Relaxed crystal structures

MgHgZn2Se4 (I-42m), relaxed in r2SCANh:
{"group": "I-42m", "cell": {"a": 5.815, "c": 11.853}, "sites": [["Mg", "2a", 0, 0, 0], ["Hg", "2b", 0, 0, 0.5], ["Zn", "4d", 0, 0.5, 0.25], ["Se", "8i", 0.2424, 0.2424, 0.1349]]}

Mg8Hg8Zn16CSe32 (Cm), no spin, relaxed in r2SCAN+rVV10:
{"group": "Cm", "cell": {"a": 16.275, "b": 16.146, "c": 12.094, "beta": 90.85}, "sites": [["Mg", "2a", 0, 0, 0], ["Mg", "2a", 0.1797, 0, 0.4692], ["Mg", "2a", 0.4994, 0, 0.0013], ["Mg", "2a", 0.7443, 0, 0.5053], ["Mg", "4b", 0.252, 0.2512, 1.0095], ["Mg", "4b", 0.5019, 0.2641, 0.494], ["Hg", "2a", 0.2578, 0, -0.0118], ["Hg", "2a", 0.482, 0, 0.51], ["Hg", "2a", 0.7408, 0, 0.995], ["Hg", "2a", 0.9694, 0, 0.555], ["Hg", "4b", 0.2491, 0.2457, 0.5025], ["Hg", "4b", 0.4941, 0.2434, 1.0013], ["Zn", "4b", 0.126, 0.3763, 0.2575], ["Zn", "4b", 0.1276, 0.1288, 0.7643], ["Zn", "4b", 0.1208, 0.3744, 0.7467], ["Zn", "4b", 0.1358, 0.1277, 0.2318], ["Zn", "4b", 0.3739, 0.1199, 0.7395], ["Zn", "4b", 0.3783, 0.1229, 0.2571], ["Zn", "4b", 0.3712, 0.3657, 0.7643], ["Zn", "4b", 0.3731, 0.3811, 0.2485], ["C", "2a", 0.046, 0, 0.4167], ["Se", "2a", 0.129, 0, 0.6674], ["Se", "2a", 0.129, 0, 0.1216], ["Se", "2a", 0.3487, 0, 0.6221], ["Se", "2a", 0.3813, 0, 0.1384], ["Se", "2a", 0.6198, 0, 0.1396], ["Se", "2a", 0.621, 0, 0.6329], ["Se", "2a", 0.8469, 0, 0.6707], ["Se", "2a", 0.8747, 0, 0.1256], ["Se", "4b", 0.0108, 0.1091, 0.3442], ["Se", "4b", 0.1205, 0.2467, 0.6347], ["Se", "4b", 0.1278, 0.2566, 0.1324], ["Se", "4b", 0.2535, 0.3795, 0.3698], ["Se", "4b", 0.2576, 0.1353, 0.8685], ["Se", "4b", 0.2436, 0.3669, 0.8686], ["Se", "4b", 0.2502, 0.1196, 0.3636], ["Se", "4b", 0.3732, 0.2505, 0.1449], ["Se", "4b", 0.3822, 0.252, 0.6317], ["Se", "4b", 0.4975, 0.1185, 0.8609], ["Se", "4b", 0.5027, 0.1328, 0.3728], ["Se", "4b", 0.4992, 0.3749, 0.8716]]}
